Relaxed crystal structures

FeInF6 (R-3), relaxed in r2SCAN+U:
{"group": "R-3", "cell": {"a": 5.178, "c": 14.023}, "sites": [["Fe", "3a", 0, 0, 0], ["In", "3b", 0, 0, 0.5], ["F", "18f", 0.0138, 0.3801, 0.747]]}

CaFeF6 (P-1), relaxed in r2SCAN+U:
{"group": "P-1", "cell": {"a": 4.871, "b": 5.28, "c": 5.386, "alpha": 66.86, "beta": 67.2, "gamma": 63.68}, "sites": [["Ca", "1a", 0, 0, 0], ["Fe", "1h", 0.5, 0.5, 0.5], ["F", "2i", 0.1431, 0.7196, 0.7142], ["F", "2i", 0.2762, 0.5595, 0.2782], ["F", "2i", 0.4078, 0.1534, 0.7354]]}

CdFeF6 (P-31c), relaxed in r2SCAN+U:
{"group": "P-31c", "cell": {"a": 5.081, "c": 9.585}, "sites": [["Cd", "2b", 0, 0, 0], ["Fe", "2d", "2/3", "1/3", 0.25], ["F", "12i", 0.371, 0.039, 0.1378]]}

MgFeF6 (P42nm), relaxed in r2SCAN+U:
{"group": "P4_2nm", "cell": {"a": 4.808, "c": 8.45}, "sites": [["Fe", "2a", 0, 0, 0.33], ["Mg", "2a", 0, 0, 0.6888], ["F", "4c", 0.3247, 0.3247, 0.9904], ["F", "4c", 0.2816, 0.2816, 0.327], ["F", "4c", 0.3053, 0.3053, 0.685]]}

CaFeF6 (P42/mcm), relaxed in r2SCAN+U:
{"group": "P4_2/mcm", "cell": {"a": 4.838, "c": 8.296}, "sites": [["Fe", "2a", 0, 0, 0], ["Ca", "2d", 0.5, 0.5, 0.25], ["F", "4i", 0.2894, 0.2894, 0], ["F", "8o", 0.1895, 0.1895, 0.3531]]}

CaFeF6 (P21/c), relaxed in r2SCAN+U:
{"group": "P2_1/n", "cell": {"a": 5.424, "b": 5.68, "c": 7.659, "beta": 96.03}, "sites": [["Fe", "2a", 0, 0, 0], ["Ca", "2d", 0, 0, 0.5], ["F", "4e", 0.1352, 0.0204, 0.2199], ["F", "4e", 0.7275, 0.182, 0.0603], ["F", "4e", 0.1609, 0.2715, 0.9446]]}
